Relaxed point defects in Na4TaBi3O12 (R-3)

Each is one defect in a periodic cell, named by the atoms that it adds and removes. Nearby atoms may have rearranged, and its site needn't be the most stable one. Unless it was free, the lattice is the bulk crystal's, which may come from another functional.

O in place of one Bi atom (Bi11Na16O49Ta4, charge +2, atomic moments summing to 2.6 μB), loosely relaxed in r2SCAN:
80
Lattice="-5.5384 -9.5929 0 -11.0769 0 0 0 -6.3952 -10.5268" pbc="T T T"
Na -5.573 -9.627 -10.209
Na -13.974 -14.59 -10.115
Na -8.265 -14.26 -10.066
Na -11.091 -9.477 -9.998
O -6.591 -6.947 -9.574
O -11.769 -14.322 -9.218
O -14.93 -12.719 -9.163
O -11.985 -11.557 -9.155
O -5.719 -6.065 -9.158
O -9.495 -12.526 -9.148
O -6.455 -11.497 -9.121
O -3.553 -9.505 -9.105
O -8.754 -9.39 -9.121
O -6.207 -14.452 -9.032
O -1.358 -7.632 -9.001
O -9.51 -6.756 -8.999
Bi -13.866 -11.207 -8.194
Bi -8.264 -11.185 -8.106
Ta -11.226 -6.477 -8.025
Bi -5.507 -12.889 -7.764
Ta -11.076 -12.708 -7.838
O -3.729 -5.464 -7.83
Bi -8.395 -7.913 -7.562
Bi -2.902 -8.034 -7.448
O -4.572 -4.852 -7.003
O -12.711 -12.684 -6.892
O -10.066 -11.514 -6.795
O -13.024 -9.836 -6.822
O -10.425 -4.989 -6.758
O -7.326 -12.533 -6.725
O -4.354 -11.449 -6.741
O -10.259 -7.765 -6.718
O -7.765 -9.739 -6.643
O -7.147 -6.68 -6.641
O -12.558 -6.632 -6.572
Na -8.308 -4.845 -5.807
Na -5.79 -10.004 -5.659
Na -11.032 -9.64 -5.684
Na -2.554 -4.829 -5.619
O -4.26 -8.392 -5.369
Na -13.683 -11.322 -5.01
Na -5.686 -6.492 -4.862
Na -11.025 -6.366 -4.866
Na -8.353 -11.229 -4.814
O -3.799 -9.187 -4.359
O -11.653 -11.192 -3.841
O -9.409 -9.455 -3.778
O -11.967 -8.226 -3.816
O -8.974 -6.246 -3.839
O -3.489 -6.22 -3.832
O -12.181 -4.614 -3.78
O -6.578 -4.515 -3.849
O -9.242 -3.371 -3.822
O -3.819 -3.434 -3.813
O -6.221 -11.004 -3.68
O -6.553 -8.412 -3.704
Bi -13.807 -7.908 -2.852
Ta -5.513 -3.191 -2.911
Bi -8.379 -7.949 -2.789
Bi -11.046 -3.164 -2.77
Bi -8.251 -4.742 -2.489
Bi -11.099 -9.635 -2.448
Bi -2.778 -4.737 -2.433
Ta -5.797 -9.601 -2.262
O -4.503 -8.306 -1.694
O -13.017 -9.425 -1.582
O -7.577 -6.484 -1.473
O -4.609 -4.431 -1.51
O -7.065 -3.339 -1.53
O -4.905 -1.759 -1.492
O -10.471 -1.546 -1.457
O -9.982 -8.172 -1.386
O -13.23 -6.484 -1.409
O -10.033 -4.452 -1.404
O -1.621 -3.333 -1.398
O -7.342 -9.354 -1.276
Na -5.45 -6.365 -0.493
Na -11.077 -6.304 -0.523
Na -8.405 -1.655 -0.503
Na -2.803 -1.711 -0.357

O in place of one Bi atom (Bi11Na16O49Ta4, charge +4, atomic moments summing to 2.5 μB), loosely relaxed in r2SCAN:
80
Lattice="-5.5384 -9.5929 0 -11.0769 0 0 0 -6.3952 -10.5268" pbc="T T T"
Na -14.058 -14.535 -10.262
Na -8.241 -14.288 -10.155
Na -5.562 -9.57 -10.167
Na -11.124 -9.512 -10.077
O -6.762 -7.301 -9.299
O -14.961 -12.643 -9.172
O -6.5 -11.467 -9.151
O -8.922 -9.481 -9.19
O -11.998 -14.644 -9.057
O -6.183 -14.403 -9.089
O -9.546 -12.685 -9.127
O -11.985 -11.651 -9.118
O -9.527 -6.712 -9.073
O -5.906 -6.304 -9.013
O -1.35 -7.626 -8.947
O -3.595 -9.366 -8.823
Bi -8.324 -11.229 -8.162
Bi -13.833 -11.241 -8.125
Ta -11.197 -6.382 -8.092
Ta -11.056 -12.8 -7.796
Bi -5.539 -12.816 -7.783
Bi -8.458 -7.98 -7.731
O -3.826 -5.728 -7.715
Bi -2.704 -8.091 -7.316
O -4.714 -5.092 -6.971
O -12.717 -12.743 -6.89
O -7.366 -12.508 -6.754
O -10.068 -11.57 -6.799
O -12.882 -9.895 -6.773
O -7.741 -9.688 -6.754
O -10.228 -7.686 -6.753
O -10.507 -4.956 -6.776
O -4.331 -11.461 -6.703
O -1.488 -6.57 -6.568
O -7.291 -6.614 -6.513
Na -5.746 -9.888 -5.664
Na -8.435 -4.679 -5.701
Na -10.904 -9.651 -5.642
O -4.148 -8.247 -5.598
Na -2.595 -4.757 -5.573
Na -13.646 -11.252 -4.904
Na -8.283 -11.227 -4.769
Na -5.606 -6.44 -4.751
Na -11.002 -6.346 -4.837
O -3.715 -9.087 -4.554
O -11.945 -8.218 -3.864
O -8.904 -6.222 -3.902
O -11.612 -11.181 -3.827
O -9.391 -9.446 -3.802
O -6.545 -8.404 -3.766
O -3.466 -6.181 -3.84
O -12.156 -4.596 -3.773
O -6.537 -4.484 -3.818
O -3.788 -3.418 -3.782
O -9.211 -3.347 -3.817
O -6.162 -10.995 -3.723
Bi -13.785 -7.891 -2.921
Ta -5.478 -3.164 -2.866
Bi -8.368 -7.933 -2.829
Bi -11.019 -3.154 -2.771
Bi -11.083 -9.603 -2.462
Bi -8.224 -4.722 -2.488
Bi -2.745 -4.729 -2.415
Ta -5.786 -9.591 -2.31
O -4.481 -8.292 -1.778
O -13.009 -9.399 -1.615
O -7.576 -6.483 -1.496
O -7.036 -3.345 -1.498
O -4.914 -1.711 -1.453
O -10.477 -1.523 -1.464
O -9.972 -8.14 -1.416
O -13.216 -6.498 -1.425
O -10.006 -4.444 -1.406
O -4.548 -4.376 -1.449
O -1.591 -3.323 -1.376
O -7.329 -9.34 -1.322
Na -11.064 -6.284 -0.582
Na -5.455 -6.325 -0.573
Na -8.385 -1.676 -0.613
Na -2.82 -1.662 -0.379

O in place of one Bi atom (Bi11Na16O49Ta4, charge -2, atomic moments summing to 0.9 μB), loosely relaxed in r2SCAN:
80
Lattice="-5.5384 -9.5929 0 -11.0769 0 0 0 -6.3952 -10.5268" pbc="T T T"
Na -5.505 -9.592 -10.149
Na -13.72 -14.465 -9.99
Na -8.388 -14.411 -10.016
Na -11.078 -9.468 -9.971
O -6.41 -7.646 -9.152
O -4.199 -6.846 -9.175
O -6.195 -14.376 -9.076
O -11.661 -14.02 -9.141
O -14.917 -12.666 -9.098
O -9.405 -12.596 -9.064
O -11.954 -11.395 -9.107
O -6.468 -11.425 -9.085
O -8.789 -9.349 -9.127
O -1.295 -7.605 -9.094
O -9.446 -6.648 -9.091
O -3.47 -9.521 -9.044
O -5.506 -6.64 -8.675
Bi -13.716 -11.213 -8.083
Bi -8.308 -11.14 -8.051
Ta -11.156 -6.419 -8.146
Ta -10.992 -12.958 -7.696
Bi -5.504 -12.807 -7.747
Bi -2.928 -8 -7.572
Bi -8.276 -7.853 -7.647
O -10.255 -7.724 -6.865
O -12.695 -12.558 -6.762
O -9.986 -11.356 -6.82
O -1.625 -6.529 -6.774
O -10.487 -4.986 -6.779
O -7.289 -12.502 -6.682
O -4.31 -11.44 -6.679
O -13.058 -9.691 -6.727
O -7.621 -9.64 -6.68
O -4.773 -4.655 -6.637
O -7.445 -6.477 -6.518
O -4.431 -7.931 -6.301
Na -11.007 -9.616 -5.779
Na -2.738 -4.802 -5.728
Na -8.397 -4.65 -5.747
Na -5.544 -9.698 -5.611
Na -5.562 -6.322 -5.267
Na -11.094 -6.428 -4.951
Na -8.318 -11.213 -4.873
Na -13.782 -11.12 -4.885
O -11.68 -11.193 -3.816
O -9.421 -9.428 -3.826
O -12.075 -8.282 -3.836
O -9.037 -6.256 -3.778
O -3.523 -6.311 -3.81
O -12.201 -4.648 -3.803
O -6.613 -4.503 -3.815
O -9.263 -3.372 -3.793
O -3.825 -3.441 -3.79
O -6.222 -11.039 -3.719
O -15.062 -9.534 -3.674
O -6.473 -8.35 -3.737
Ta -5.526 -3.193 -2.9
Bi -13.908 -8.031 -2.815
Bi -8.292 -7.973 -2.803
Bi -11.096 -3.175 -2.772
Bi -11.079 -9.602 -2.463
Bi -8.276 -4.75 -2.458
Bi -2.803 -4.818 -2.457
Ta -5.585 -9.593 -2.345
O -12.912 -9.385 -1.453
O -4.628 -4.461 -1.505
O -7.087 -3.326 -1.507
O -4.887 -1.756 -1.528
O -7.278 -9.328 -1.426
O -4.508 -8.262 -1.449
O -9.947 -8.146 -1.437
O -13.201 -6.531 -1.436
O -7.575 -6.46 -1.449
O -10.076 -4.458 -1.392
O -1.688 -3.361 -1.43
O -10.538 -1.59 -1.392
Na -8.38 -1.614 -0.467
Na -5.487 -6.406 -0.402
Na -11.065 -6.299 -0.369
Na -2.817 -1.641 -0.386

Na in place of one O atom (Bi12Na17O47Ta4, charge +1), loosely relaxed in r2SCAN:
80
Lattice="-5.5384 -9.5929 0 -11.0769 0 0 0 -6.3952 -10.5268" pbc="T T T"
Na -8.302 -14.331 -10.138
Na -11.16 -9.65 -10.115
Na -5.44 -9.583 -10.129
Na -13.678 -14.233 -9.935
O -11.919 -7.558 -9.361
O -3.793 -6.599 -9.239
O -9.136 -6.538 -9.244
O -6.137 -14.339 -9.134
O -6.505 -11.438 -9.059
O -9.063 -9.501 -9.063
O -3.25 -9.411 -9.111
O -6.653 -7.913 -9.058
O -11.664 -14.25 -9.018
O -14.947 -12.577 -9.038
O -9.518 -12.647 -9.031
O -12.003 -11.538 -8.981
Ta -10.801 -6.344 -8.474
Bi -8.35 -11.241 -8.066
Bi -5.515 -6.421 -8.079
Bi -13.807 -11.139 -7.987
Bi -2.579 -7.813 -7.885
Bi -5.535 -12.806 -7.705
Bi -8.294 -8.038 -7.72
Ta -11.105 -12.833 -7.641
O -10.257 -7.616 -6.973
O -10.557 -5.062 -6.837
O -12.777 -12.583 -6.71
O -7.357 -12.577 -6.697
O -9.993 -11.546 -6.695
O -4.559 -7.721 -6.739
O -7.255 -6.54 -6.732
O -4.946 -4.833 -6.701
O -4.41 -11.386 -6.633
O -13.149 -9.696 -6.629
O -7.732 -9.734 -6.645
Na -10.992 -9.695 -5.777
Na -5.638 -9.634 -5.687
Na -8.352 -4.763 -5.735
Na -2.983 -4.562 -5.604
Na -3.005 -8.218 -5.219
Na -13.803 -11.244 -4.785
Na -8.284 -11.192 -4.796
Na -10.955 -6.376 -4.847
Na -5.655 -6.356 -4.825
O -9.431 -9.391 -3.897
O -8.893 -6.277 -3.888
O -9.282 -3.462 -3.86
O -11.69 -11.165 -3.818
O -6.171 -11.028 -3.771
O -6.42 -8.339 -3.786
O -12.172 -8.231 -3.769
O -12.244 -4.649 -3.844
O -6.605 -4.478 -3.821
O -3.852 -3.447 -3.8
O -3.464 -6.393 -3.732
O -14.99 -9.396 -3.633
Ta -5.544 -3.164 -2.874
Bi -8.252 -7.986 -2.848
Bi -11.083 -3.189 -2.826
Bi -11.05 -9.581 -2.495
Bi -13.873 -8 -2.486
Bi -8.276 -4.767 -2.474
Ta -5.542 -9.62 -2.383
Bi -2.802 -4.776 -2.449
O -7.241 -9.339 -1.503
O -9.922 -8.111 -1.508
O -7.567 -6.471 -1.478
O -10.109 -4.531 -1.459
O -4.619 -4.44 -1.504
O -7.091 -3.346 -1.507
O -1.663 -3.316 -1.47
O -4.892 -1.729 -1.532
O -10.436 -1.612 -1.49
O -12.787 -9.349 -1.294
O -4.538 -8.285 -1.325
O -13.208 -6.412 -1.272
Na -2.81 -1.532 -0.521
Na -5.509 -6.339 -0.411
Na -8.283 -1.655 -0.435
Na -11.022 -6.386 -0.349

Na in place of one O atom (Bi12Na17O47Ta4, charge +3), loosely relaxed in r2SCAN:
80
Lattice="-5.5384 -9.5929 0 -11.0769 0 0 0 -6.3952 -10.5268" pbc="T T T"
Na -13.962 -14.477 -10.212
Na -11.146 -9.552 -10.165
Na -8.228 -14.424 -10.126
Na -5.416 -9.55 -10.022
O -11.784 -14.512 -9.339
O -12.03 -11.542 -9.232
O -6.134 -14.366 -9.052
O -6.32 -11.432 -9.118
O -12.147 -7.704 -9.073
O -14.876 -12.689 -9.033
O -9.077 -9.512 -9.046
O -3.372 -9.489 -9.044
O -9.379 -6.677 -9.042
O -3.722 -6.649 -9.021
O -9.475 -12.522 -8.928
O -6.686 -7.982 -8.947
Ta -11.22 -13.07 -8.32
Bi -8.11 -11.122 -8.206
Ta -11.084 -6.383 -8.161
Bi -13.778 -11.204 -8.055
Bi -5.508 -6.538 -7.986
Bi -5.453 -12.837 -7.688
Bi -2.687 -8.01 -7.672
Bi -8.379 -7.966 -7.649
O -12.561 -12.617 -6.95
O -4.932 -4.687 -6.948
O -7.395 -12.518 -6.795
O -13.005 -9.743 -6.707
O -10.174 -7.612 -6.723
O -1.516 -6.584 -6.741
O -7.17 -6.512 -6.671
O -10.451 -4.98 -6.729
O -4.318 -11.404 -6.645
O -7.856 -9.755 -6.602
O -4.492 -7.754 -6.59
Na -2.735 -4.898 -5.787
Na -8.394 -4.754 -5.714
Na -5.531 -9.616 -5.596
Na -11.08 -9.305 -5.556
Na -5.577 -3.285 -5.312
Na -11.069 -6.316 -4.853
Na -13.866 -11.044 -4.675
Na -5.651 -6.469 -4.66
Na -8.159 -11.176 -4.609
O -8.938 -6.279 -3.852
O -3.511 -6.23 -3.877
O -12.22 -4.536 -3.903
O -6.103 -10.994 -3.785
O -15.09 -9.355 -3.785
O -9.45 -9.448 -3.796
O -6.514 -8.362 -3.778
O -12.051 -8.196 -3.815
O -9.212 -3.4 -3.835
O -11.672 -11.233 -3.71
O -6.532 -4.463 -3.679
O -3.943 -3.359 -3.729
Bi -8.297 -7.989 -2.791
Bi -13.905 -7.948 -2.843
Bi -11.048 -3.137 -2.828
Bi -8.273 -4.768 -2.476
Bi -2.791 -4.726 -2.535
Ta -5.548 -3.142 -2.506
Bi -11.108 -9.567 -2.439
Ta -5.547 -9.566 -2.367
O -12.953 -9.35 -1.49
O -4.493 -8.217 -1.472
O -13.263 -6.445 -1.477
O -10.083 -4.462 -1.45
O -1.656 -3.301 -1.499
O -10.462 -1.558 -1.454
O -7.236 -9.316 -1.444
O -9.937 -8.146 -1.415
O -7.601 -6.458 -1.431
O -4.529 -4.409 -1.377
O -7.141 -3.383 -1.346
O -4.941 -1.656 -1.33
Na -11.137 -6.324 -0.87
Na -5.461 -6.359 -0.467
Na -8.357 -1.618 -0.434
Na -2.756 -1.55 -0.44

Na in place of one O atom (Bi12Na17O47Ta4, charge -1), loosely relaxed in r2SCAN:
80
Lattice="-5.5384 -9.5929 0 -11.0769 0 0 0 -6.3952 -10.5268" pbc="T T T"
Na -5.533 -9.581 -10.181
Na -13.831 -14.472 -10.143
Na -8.208 -14.293 -10.038
Na -11.133 -9.509 -9.863
O -14.922 -12.595 -9.57
O -6.661 -11.464 -9.318
O -3.406 -9.279 -9.178
O -6.071 -14.407 -9.106
O -9.018 -9.532 -9.067
O -6.668 -7.809 -9.102
O -11.81 -14.209 -8.987
O -9.518 -12.714 -8.984
O -11.919 -11.501 -9.024
O -12.103 -7.639 -8.99
O -9.343 -6.635 -8.989
O -3.705 -6.484 -9.041
Bi -13.833 -11.152 -8.243
Bi -5.404 -12.706 -8.051
Bi -8.338 -11.282 -8.074
Bi -5.551 -6.337 -8.065
Ta -11.012 -6.312 -7.995
Bi -8.319 -8.033 -7.713
Bi -2.722 -7.908 -7.712
Ta -11.148 -12.752 -7.597
O -7.409 -12.573 -6.723
O -10.045 -11.424 -6.711
O -7.581 -9.737 -6.716
O -10.132 -7.763 -6.737
O -4.566 -7.648 -6.687
O -7.185 -6.606 -6.664
O -1.548 -6.492 -6.696
O -10.424 -5.025 -6.667
O -4.976 -4.783 -6.691
O -12.724 -12.54 -6.592
O -13.224 -9.566 -6.62
Na -11.077 -9.594 -5.752
Na -8.261 -4.834 -5.751
Na -2.897 -4.84 -5.795
Na -5.6 -9.36 -5.627
Na -0.174 -3.382 -5.305
Na -8.369 -11.221 -4.89
Na -11.063 -6.487 -4.863
Na -5.578 -6.336 -4.86
Na -13.647 -11.127 -4.823
O -11.593 -11.19 -3.855
O -12.023 -8.325 -3.876
O -15.07 -9.486 -3.815
O -9.379 -9.436 -3.832
O -6.444 -8.31 -3.773
O -8.969 -6.253 -3.837
O -3.491 -6.32 -3.838
O -6.607 -4.498 -3.838
O -3.798 -3.488 -3.814
O -9.363 -3.386 -3.766
O -6.133 -11.128 -3.728
O -12.145 -4.614 -3.693
Bi -13.85 -8.051 -2.88
Ta -5.497 -3.191 -2.92
Bi -8.283 -7.974 -2.818
Bi -11.041 -9.614 -2.466
Bi -8.267 -4.748 -2.472
Bi -11.087 -3.181 -2.508
Ta -5.543 -9.598 -2.423
Bi -2.792 -4.837 -2.431
O -7.083 -3.293 -1.566
O -12.907 -9.429 -1.508
O -7.222 -9.33 -1.501
O -4.455 -8.289 -1.531
O -13.111 -6.565 -1.513
O -7.57 -6.471 -1.482
O -4.642 -4.472 -1.545
O -4.863 -1.771 -1.533
O -9.927 -8.151 -1.439
O -10.013 -4.512 -1.284
O -1.724 -3.378 -1.295
O -10.471 -1.533 -1.34
Na -5.48 -6.412 -0.599
Na -8.31 -1.65 -0.377
Na -2.809 -1.47 -0.383
Na -11.052 -6.414 -0.283

Na in place of one O atom (Bi12Na17O47Ta4, charge +2, atomic moments summing to 0.8 μB), loosely relaxed in r2SCAN:
80
Lattice="-5.5384 -9.5929 0 -11.0769 0 0 0 -6.3952 -10.5268" pbc="T T T"
Na -14.004 -14.458 -10.2
Na -8.228 -14.416 -10.122
Na -11.136 -9.54 -10.138
Na -5.453 -9.604 -9.975
O -11.864 -14.552 -9.344
O -9.577 -12.684 -9.174
O -12.05 -11.544 -9.24
O -6.426 -11.441 -9.052
O -9.085 -9.432 -9.067
O -12.13 -7.69 -9.063
O -6.134 -14.361 -9.046
O -14.913 -12.665 -9.019
O -3.372 -9.487 -9.033
O -6.672 -7.966 -8.974
O -3.714 -6.652 -9.028
O -9.366 -6.633 -9.025
Ta -11.239 -13.113 -8.369
Bi -8.283 -11.196 -8.137
Ta -11.061 -6.356 -8.143
Bi -13.779 -11.209 -8.037
Bi -5.509 -6.551 -7.998
Bi -5.503 -12.799 -7.661
Bi -8.372 -7.988 -7.653
Bi -2.668 -8.001 -7.673
O -4.919 -4.679 -6.973
O -12.554 -12.604 -6.945
O -7.367 -12.567 -6.681
O -12.992 -9.73 -6.701
O -10.159 -7.579 -6.709
O -1.519 -6.568 -6.73
O -7.155 -6.515 -6.674
O -10.449 -4.952 -6.724
O -4.304 -11.389 -6.621
O -7.819 -9.7 -6.576
O -4.476 -7.744 -6.588
Na -2.737 -4.905 -5.784
Na -8.391 -4.752 -5.751
Na -5.551 -9.608 -5.623
Na -11.048 -9.298 -5.586
Na -5.559 -3.285 -5.33
Na -11.06 -6.313 -4.869
Na -8.135 -11.175 -4.661
Na -13.855 -11.034 -4.709
Na -5.641 -6.475 -4.691
O -8.929 -6.279 -3.864
O -3.507 -6.231 -3.863
O -12.202 -4.549 -3.879
O -6.097 -10.986 -3.78
O -9.441 -9.461 -3.798
O -15.084 -9.354 -3.783
O -6.497 -8.353 -3.772
O -12.045 -8.209 -3.827
O -9.201 -3.392 -3.841
O -11.658 -11.243 -3.715
O -6.515 -4.467 -3.685
O -3.927 -3.364 -3.723
Bi -13.894 -7.951 -2.842
Bi -8.293 -7.994 -2.803
Bi -11.037 -3.128 -2.827
Bi -8.264 -4.767 -2.491
Bi -2.778 -4.727 -2.522
Ta -5.535 -3.149 -2.502
Bi -11.104 -9.577 -2.447
Ta -5.539 -9.559 -2.364
O -12.951 -9.36 -1.5
O -4.491 -8.201 -1.474
O -13.231 -6.45 -1.481
O -7.593 -6.462 -1.454
O -10.071 -4.456 -1.463
O -1.647 -3.292 -1.494
O -10.45 -1.55 -1.454
O -7.233 -9.319 -1.45
O -9.937 -8.149 -1.435
O -4.524 -4.42 -1.37
O -7.136 -3.382 -1.362
O -4.937 -1.663 -1.33
Na -11.096 -6.314 -0.823
Na -5.493 -6.353 -0.406
Na -8.346 -1.622 -0.392
Na -2.755 -1.55 -0.415

Na in place of one Ta atom (Bi12Na17O48Ta3, charge -4), loosely relaxed in r2SCAN:
80
Lattice="-5.5384 -9.5929 0 -11.0769 0 0 0 -6.3952 -10.5268" pbc="T T T"
Na -5.538 -9.594 -10.102
Na -13.828 -14.427 -9.999
Na -8.28 -14.353 -10.007
Na -11.116 -9.584 -10.004
O -6.249 -14.162 -9.186
O -12.3 -7.928 -9.185
O -9.137 -6.692 -9.183
O -14.887 -12.623 -9.124
O -6.452 -11.37 -9.058
O -9.026 -9.573 -9.125
O -3.543 -9.495 -9.056
O -6.616 -7.914 -9.056
O -3.772 -6.578 -9.127
O -11.704 -14.236 -9.035
O -9.507 -12.613 -9.037
O -12.014 -11.52 -9.036
Bi -13.868 -11.157 -8.068
Bi -8.267 -11.19 -8.068
Na -11.075 -6.393 -8.079
Bi -5.552 -6.431 -8.068
Bi -5.527 -12.946 -7.743
Ta -11.075 -12.789 -7.678
Bi -8.448 -7.925 -7.739
Bi -2.635 -7.904 -7.741
O -12.739 -12.514 -6.722
O -7.366 -12.524 -6.679
O -10.005 -11.488 -6.72
O -4.426 -11.38 -6.721
O -13.163 -9.711 -6.679
O -7.641 -9.663 -6.722
O -4.541 -7.731 -6.722
O -7.158 -6.543 -6.682
O -4.945 -4.773 -6.719
O -10.026 -7.865 -6.5
O -1.79 -6.563 -6.51
O -10.327 -4.762 -6.518
Na -11.055 -9.663 -5.766
Na -5.535 -9.587 -5.779
Na -2.836 -4.783 -5.767
Na -8.26 -4.747 -5.766
Na -11.078 -6.395 -5.125
Na -13.848 -11.155 -4.924
Na -8.275 -11.205 -4.925
Na -5.57 -6.41 -4.927
O -11.71 -11.214 -3.799
O -6.183 -11.02 -3.788
O -9.39 -9.517 -3.779
O -15.057 -9.439 -3.789
O -12.027 -8.28 -3.834
O -6.45 -8.32 -3.789
O -8.972 -6.27 -3.833
O -3.55 -6.299 -3.778
O -12.228 -4.636 -3.83
O -6.589 -4.535 -3.797
O -9.217 -3.37 -3.775
O -3.851 -3.438 -3.797
Ta -5.538 -3.199 -2.875
Bi -13.865 -8.018 -2.836
Bi -8.281 -7.996 -2.84
Bi -11.086 -3.17 -2.834
Bi -11.069 -9.619 -2.456
Bi -8.288 -4.775 -2.451
Bi -2.794 -4.794 -2.456
Ta -5.538 -9.591 -2.399
O -12.908 -9.388 -1.468
O -7.237 -9.349 -1.51
O -4.479 -8.246 -1.505
O -9.936 -8.139 -1.462
O -13.158 -6.515 -1.459
O -7.571 -6.486 -1.466
O -10.138 -4.532 -1.457
O -4.618 -4.467 -1.502
O -7.092 -3.357 -1.499
O -1.675 -3.316 -1.47
O -4.897 -1.769 -1.503
O -10.443 -1.588 -1.504
Na -11.073 -6.396 -0.318
Na -5.501 -6.387 -0.331
Na -8.318 -1.632 -0.331
Na -2.79 -1.579 -0.332

Na in place of one Bi atom (Bi11Na17O48Ta4, charge -4), loosely relaxed in r2SCAN:
80
Lattice="-5.5384 -9.5929 0 -11.0769 0 0 0 -6.3952 -10.5268" pbc="T T T"
Na -5.568 -9.539 -10.052
Na -13.725 -14.486 -9.951
Na -8.309 -14.396 -9.966
Na -11.116 -9.542 -10.021
O -6.782 -7.892 -9.194
O -6.149 -14.407 -9.068
O -14.937 -12.647 -9.107
O -6.54 -11.492 -9.096
O -11.976 -11.358 -9.06
O -9.084 -9.52 -9.054
O -3.468 -9.522 -9.122
O -12.097 -7.756 -9.072
O -3.607 -6.664 -9.147
O -9.418 -6.627 -9.109
O -11.739 -14.072 -9.039
O -9.472 -12.675 -9.019
Bi -13.765 -11.159 -8.097
Ta -11.076 -6.465 -8.14
Na -5.55 -6.396 -8.066
Bi -8.385 -11.195 -8.03
Ta -11.091 -12.979 -7.685
Bi -5.522 -12.82 -7.737
Bi -8.193 -7.923 -7.741
Bi -2.895 -7.896 -7.71
O -10.125 -7.682 -6.813
O -1.526 -6.56 -6.754
O -10.405 -4.941 -6.759
O -7.328 -12.589 -6.684
O -12.788 -12.506 -6.732
O -10.015 -11.432 -6.737
O -4.383 -11.374 -6.708
O -7.642 -9.727 -6.674
O -13.132 -9.626 -6.74
O -4.459 -7.787 -6.458
O -7.335 -6.586 -6.518
O -4.937 -4.672 -6.542
Na -11.016 -9.579 -5.894
Na -2.82 -4.888 -5.818
Na -8.315 -4.755 -5.802
Na -5.531 -9.585 -5.71
Na -5.582 -6.384 -5.1
Na -11.061 -6.407 -4.992
Na -8.314 -11.241 -4.92
Na -13.798 -11.14 -4.947
O -11.703 -11.209 -3.8
O -6.196 -11.033 -3.763
O -9.401 -9.47 -3.816
O -12.031 -8.275 -3.837
O -6.449 -8.33 -3.755
O -9.019 -6.275 -3.788
O -3.51 -6.308 -3.808
O -12.208 -4.649 -3.817
O -6.607 -4.53 -3.796
O -9.251 -3.391 -3.808
O -3.834 -3.44 -3.776
O -15.043 -9.495 -3.733
Ta -5.535 -3.203 -2.885
Bi -13.872 -8.027 -2.83
Bi -8.276 -7.995 -2.816
Bi -11.09 -3.175 -2.809
Bi -11.067 -9.62 -2.46
Bi -8.285 -4.77 -2.458
Bi -2.799 -4.803 -2.454
Ta -5.542 -9.598 -2.386
O -12.914 -9.397 -1.479
O -7.232 -9.346 -1.475
O -4.488 -8.253 -1.483
O -9.937 -8.147 -1.457
O -7.562 -6.48 -1.461
O -4.633 -4.483 -1.507
O -7.1 -3.352 -1.504
O -1.682 -3.322 -1.462
O -4.886 -1.772 -1.521
O -10.471 -1.596 -1.46
O -13.177 -6.521 -1.447
O -10.114 -4.51 -1.436
Na -5.485 -6.413 -0.359
Na -11.088 -6.355 -0.265
Na -8.344 -1.658 -0.328
Na -2.786 -1.56 -0.317

Na in place of one Bi atom (Bi11Na17O48Ta4, charge -3, atomic moments summing to 0.8 μB), loosely relaxed in r2SCAN:
80
Lattice="-5.5384 -9.5929 0 -11.0769 0 0 0 -6.3952 -10.5268" pbc="T T T"
Na -5.55 -9.548 -10.075
Na -13.752 -14.48 -9.975
Na -8.306 -14.393 -9.988
Na -11.112 -9.55 -10.04
O -6.802 -7.903 -9.188
O -6.151 -14.407 -9.067
O -14.937 -12.652 -9.096
O -6.526 -11.486 -9.091
O -11.975 -11.399 -9.058
O -9.053 -9.515 -9.069
O -3.452 -9.525 -9.122
O -12.099 -7.757 -9.067
O -3.606 -6.671 -9.15
O -9.413 -6.638 -9.088
O -11.753 -14.043 -9.042
O -9.476 -12.675 -9.011
Bi -13.782 -11.168 -8.087
Ta -11.083 -6.448 -8.138
Na -5.539 -6.395 -8.097
Bi -8.367 -11.207 -8.036
Ta -11.079 -12.943 -7.651
Bi -5.524 -12.824 -7.73
Bi -8.244 -7.942 -7.719
Bi -2.868 -7.911 -7.723
O -10.137 -7.681 -6.79
O -1.527 -6.566 -6.754
O -10.407 -4.947 -6.757
O -7.336 -12.592 -6.686
O -12.782 -12.502 -6.723
O -10.015 -11.422 -6.746
O -4.386 -11.374 -6.702
O -7.647 -9.725 -6.68
O -13.122 -9.636 -6.743
O -7.31 -6.585 -6.56
O -4.946 -4.686 -6.559
O -4.459 -7.789 -6.491
Na -11.02 -9.584 -5.849
Na -2.817 -4.897 -5.799
Na -8.31 -4.753 -5.784
Na -5.535 -9.583 -5.696
Na -5.575 -6.392 -5.077
Na -11.067 -6.405 -4.966
Na -8.31 -11.238 -4.9
Na -13.804 -11.136 -4.918
O -11.703 -11.207 -3.8
O -6.191 -11.03 -3.765
O -9.403 -9.465 -3.816
O -12.04 -8.274 -3.833
O -6.454 -8.331 -3.759
O -9.005 -6.279 -3.801
O -3.509 -6.307 -3.809
O -12.212 -4.643 -3.822
O -6.606 -4.529 -3.8
O -9.253 -3.395 -3.812
O -3.84 -3.441 -3.785
O -15.044 -9.478 -3.736
Ta -5.537 -3.201 -2.882
Bi -13.874 -8.02 -2.817
Bi -8.278 -7.995 -2.81
Bi -11.09 -3.173 -2.809
Bi -11.07 -9.619 -2.461
Bi -8.284 -4.77 -2.463
Bi -2.799 -4.797 -2.459
Ta -5.544 -9.595 -2.389
O -12.91 -9.388 -1.465
O -7.23 -9.34 -1.47
O -4.486 -8.255 -1.476
O -9.937 -8.153 -1.452
O -7.571 -6.477 -1.455
O -4.628 -4.478 -1.506
O -7.099 -3.354 -1.502
O -1.679 -3.324 -1.459
O -4.892 -1.769 -1.515
O -10.476 -1.593 -1.458
O -13.18 -6.51 -1.442
O -10.109 -4.507 -1.437
Na -5.485 -6.409 -0.376
Na -8.353 -1.648 -0.366
Na -11.067 -6.361 -0.302
Na -2.785 -1.559 -0.345
